Relaxed surfaces of HgSnCu2S2Te2 (Fmm2)

Miller indices refer to the conventional cell with roughly a = 8.3 Å, b = 8.3 Å, c = 11.7 Å. A slab's termination, or an adsorbate's site, needn't be the most stable one. Unless it was free, the lattice is the bulk crystal's, which may come from another functional.

A (010) slab (6 Cu, 3 Hg, 6 S, 3 Sn and 6 Te atoms), relaxed in r2SCAN+rVV10 with the first 8 atoms held:
24
Lattice="7.1399 0 0 -2.288 6.7634 0 0 0 24.7355" pbc="T T F"
Sn 7.105 0.025 11.315
S 2.337 0.765 11.315
Hg 2.405 3.396 11.315
S 4.876 4.304 11.315
Cu 3.212 0.257 13.402
Te 5.643 1.074 13.384
Cu 5.638 3.639 13.402
Te 0.929 4.456 13.421
Sn 2.304 3.469 6.688
S 2.569 0.972 7.283
S 4.754 4.019 7.283
Hg -1.726 6.36 7.422
Te 5.728 1.013 9.119
Te 1.012 4.396 9.129
Cu 3.284 0.208 9.302
Cu 5.707 3.586 9.302
S 2.312 0.973 15.363
S 4.671 4.262 15.363
Sn 2.329 3.451 15.598
Hg 6.873 0.192 15.797
Cu 3.632 0.069 16.911
Cu 5.95 3.301 16.911
Te 0.956 4.436 17.779
Te 5.653 1.066 18.053

A (001) slab (6 Cu, 3 Hg, 6 S, 3 Sn and 6 Te atoms), relaxed in r2SCAN+rVV10 with the first 14 atoms held:
24
Lattice="5.895 0 0 -0.0185 5.895 0 0 0 31.6845" pbc="T T F"
S 1.401 1.405 11.935
S 4.476 4.49 11.935
Cu 2.948 0 12.942
Cu -0.009 2.948 12.942
Te 4.404 1.487 14.44
Te 1.473 4.408 14.44
Sn 2.938 2.948 16.24
Hg 0 0 16.258
S 1.537 1.542 17.736
S 4.339 4.353 17.736
Cu 2.948 0 18.743
Cu -0.009 2.948 18.743
Te 4.429 1.461 20.242
Te 1.447 4.434 20.242
Cu 2.948 0 8.556
Te 4.655 1.66 8.606
Te 1.221 4.235 8.606
Sn 0 0 10.44
Hg 2.938 2.948 10.445
Sn 0 0 22.061
Hg 2.938 2.948 22.104
Cu 2.948 0 23.592
S 1.352 1.405 23.563
S 4.525 4.49 23.563

A (012) slab (10 Cu, 5 Hg, 10 S, 5 Sn and 10 Te atoms), relaxed in r2SCAN+rVV10 with the first 14 atoms held:
40
Lattice="8.3238 0 0 -4.1619 10.1675 0 0 0 26.1703" pbc="T T F"
S 1.984 4.021 11.027
S 6.34 4.021 11.027
Te 0 7.18 11.884
Te 4.162 7.15 11.904
Sn 0 9.906 12.181
Hg 4.162 9.916 12.195
Cu 2.081 2.881 13.045
Cu 6.243 2.881 13.045
S 2.178 0.592 13.41
S 6.146 0.592 13.41
Te 0 3.722 14.287
Te 4.162 3.751 14.266
Hg 0 6.488 14.578
Sn 4.162 6.478 14.563
Te 0 3.825 7.111
Sn 4.162 6.274 7.292
Hg 0 6.387 7.956
S -2.219 7.351 8.704
S 2.219 7.351 8.704
Hg 4.162 4.037 8.991
Cu -1.951 9.486 9.135
Cu 1.951 9.486 9.135
Te 0 0.489 9.478
Te 4.162 0.818 9.593
Sn 0 3.272 9.797
Cu -2.077 6.26 10.729
Cu 2.077 6.26 10.729
Cu -2.136 9.857 15.521
Cu 2.136 9.857 15.521
S -2.219 7.516 15.641
S 2.219 7.516 15.641
Te 4.162 0.14 16.905
Te 0 0.326 17.003
Sn 0 3.089 16.987
Hg 4.162 3.39 17.113
Cu -1.362 6.333 17.362
Cu 1.362 6.333 17.362
S 1.893 4.26 18.029
S 6.431 4.26 18.029
Te 0 8.056 18.624

A (111) slab (12 Cu, 6 Hg, 12 S, 6 Sn and 12 Te atoms), relaxed in r2SCAN+rVV10 with the first 22 atoms held:
48
Lattice="7.1476 0 0 2.2703 10.734 0 0 0 30.0468" pbc="T T F"
S 5.888 1.137 11.69
S 3.45 6.504 11.69
Hg 2.25 4.27 12.396
Hg 6.959 9.637 12.396
Te 6.692 4.679 12.898
Te 4.254 10.046 12.898
Cu 5.486 2.503 13.521
Cu 3.048 7.87 13.521
S 3.45 3.126 14.44
S 8.159 8.493 14.44
Sn 2.236 1.036 15.015
Sn 6.944 6.403 15.015
Te 6.713 1.433 15.503
Te 4.275 6.8 15.503
Cu 3.048 4.643 16.149
Cu 7.757 10.01 16.149
S 3.45 0.049 16.946
S 8.159 5.416 16.946
Hg 6.959 3.182 17.651
Hg 4.52 8.549 17.651
Te 4.254 3.591 18.153
Te 8.963 8.958 18.153
Te 4.426 0.759 7.36
Te 2.261 5.833 7.357
Hg 8.971 10.448 8.097
Cu 7.871 4.409 8.754
Cu 5.733 9.652 8.779
S 5.716 4.376 9.133
S 3.581 9.501 9.376
Sn 2.347 7.233 9.617
Sn 4.686 2.293 9.804
Te 1.948 2.607 10.113
Te 6.841 7.905 10.203
Cu 5.486 5.779 10.903
Cu 0.806 0.484 10.958
Cu 3.227 1.315 18.901
Cu 8.063 6.653 18.9
S 5.892 7.359 19.488
S 1.119 2.043 19.602
Sn 4.401 5.5 20.146
Sn 9.291 10.693 20.273
Cu 7.723 3.873 20.717
Cu 4.78 8.716 20.765
Te 4.273 0.08 20.971
Te 1.927 5.953 21.153
Hg 4.892 2.492 21.755
S 5.924 4.612 21.917
S 3.36 9.701 22.042

A (011) slab (8 Cu, 4 Hg, 8 S, 4 Sn and 8 Te atoms), relaxed in r2SCAN+rVV10 with the first 16 atoms held:
32
Lattice="7.1476 0 0 0 8.3238 0 0 0 25.5524" pbc="T T F"
Cu 5.486 2.081 10.529
Cu 5.486 6.243 10.529
Hg 2.25 0 10.771
Sn 2.236 4.162 10.761
Te 6.692 0 11.419
Te 6.713 4.162 11.39
S 3.45 2.178 11.635
S 3.45 6.146 11.635
Cu 3.048 2.081 13.917
Cu 3.048 6.243 13.917
Sn 6.944 0 14.15
Hg 6.959 4.162 14.16
Te 4.275 0 14.778
Te 4.254 4.162 14.808
S 1.011 1.984 15.024
S 1.011 6.34 15.024
Sn 4.96 0 6.732
Te 2.31 0 7.903
Te 2.042 4.162 7.916
Hg 4.818 4.162 7.867
Cu 0.819 1.981 7.975
Cu 0.819 6.342 7.975
S 5.809 1.911 8.287
S 5.809 6.413 8.287
Cu 0.676 2.085 17.328
Cu 0.676 6.239 17.328
Sn 4.437 4.162 17.594
Hg 4.235 0 17.74
S 5.702 2.157 18.18
S 5.702 6.167 18.18
Te 1.776 4.162 18.429
Te 1.626 0 18.519

A (113) slab (8 Cu, 4 Hg, 8 S, 4 Sn and 8 Te atoms), relaxed in r2SCAN+rVV10 with the first 14 atoms held:
32
Lattice="5.895 0 0 2.9753 10.5758 0 0 0 26.5118" pbc="T T F"
Cu 5.886 2.068 10.85
S 4.476 0.226 10.854
Te 4.404 4.111 11.301
Hg 5.895 6.351 12.005
S 4.358 8.452 12.395
Cu 5.904 10.179 12.466
Te 1.473 1.668 12.904
Sn 2.938 3.877 13.608
S 7.432 5.873 14.088
Cu 2.948 7.714 14.083
Te 7.361 9.758 14.535
Hg 5.877 1.422 15.239
S 4.339 3.523 15.629
Cu 5.886 5.25 15.7
S 4.322 4.995 7.491
Te 4.317 9.145 7.893
Sn 5.026 2.733 8.078
Cu 5.277 6.824 8.261
Hg 3.021 0.612 8.671
S 1.399 2.736 9.144
Cu 2.898 4.487 9.203
Te 7.376 6.615 9.639
Sn 2.991 8.839 10.342
Te 4.332 7.254 16.279
Sn 5.801 9.57 16.806
S 1.687 1.106 17.233
Cu 3.241 2.815 17.508
Te 7.151 4.497 17.868
Hg 2.03 7.14 18.146
Cu 5.595 0.824 18.297
S 7.355 9.554 18.705
Te 5.057 3.089 19.271

A (112) slab (10 Cu, 5 Hg, 10 S, 5 Sn and 10 Te atoms), relaxed in r2SCAN+rVV10 with the first 8 atoms held:
40
Lattice="5.895 0 0 0.037 16.5419 0 0 0 22.9141" pbc="T T F"
Cu 2.948 5.795 11.275
Te 1.491 7.906 11.301
Cu 2.966 14.066 11.275
Te 1.484 16.158 11.318
S 1.401 4.087 11.543
Hg 2.938 1.951 11.571
Sn 2.957 10.209 11.559
S 1.556 12.26 11.639
Te 1.634 12.336 6.952
Te 1.474 3.918 7.062
Sn 3.442 14.622 7.156
S 1.342 8.223 7.411
S 1.542 16.227 7.623
Cu 2.333 1.685 7.827
Cu 2.374 10.107 7.773
Hg 2.689 6.285 7.94
Te 4.445 1.662 9.223
Cu 5.885 7.924 9.184
Te 4.463 10.077 9.232
Cu 5.894 15.977 9.233
Hg 0.247 12.462 9.299
Sn 0.053 3.986 9.43
S 4.584 6.063 9.638
S 4.381 14.337 9.56
Cu 0.03 3.863 13.372
Te 4.268 5.804 13.469
S 4.468 10.268 13.497
Cu 0.157 12.001 13.474
Te 4.413 14.027 13.457
Sn 5.792 16.434 13.586
S 4.489 2.034 13.657
Hg 0.109 7.913 13.788
Cu 2.582 1.861 14.784
Cu 2.781 9.838 14.855
Hg 2.109 14.132 15.24
S 1.431 0.031 15.44
Te 1.18 3.797 15.649
S 1.665 8.14 15.728
Te 1.235 11.669 15.769
Sn 2.971 5.968 16.002

A (101) slab (8 Cu, 4 Hg, 8 S, 4 Sn and 8 Te atoms), relaxed in r2SCAN+rVV10 with the first 16 atoms held:
32
Lattice="7.1399 0 0 0 8.3499 0 0 0 25.4844" pbc="T T F"
Te 5.505 2.069 10.522
Te 5.505 6.281 10.522
S 2.312 4.175 10.673
S 2.199 0 10.831
Cu 3.074 2.087 11.339
Cu 3.074 6.262 11.339
Sn 6.967 0 11.571
Hg 6.981 4.175 11.581
Te 3.079 2.106 13.903
Te 3.079 6.244 13.903
S 7.026 0 14.055
S 6.913 4.175 14.212
Cu 0.648 2.087 14.721
Cu 0.648 6.262 14.721
Hg 4.555 0 14.963
Sn 4.541 4.175 14.953
Te 0.852 2.118 7.048
Te 0.852 6.232 7.048
S 4.81 0 7.461
S 4.63 4.175 7.538
Cu 5.541 2.073 7.936
Cu 5.541 6.277 7.936
Hg 2.405 0 7.989
Sn 2.276 4.175 8.172
Te 0.645 1.845 17.334
Te 0.645 6.505 17.334
S 4.545 4.175 17.456
S 4.385 0 17.573
Cu 5.279 2.045 17.619
Hg 1.945 4.175 17.585
Cu 5.279 6.305 17.619
Sn 2.193 0 18.911
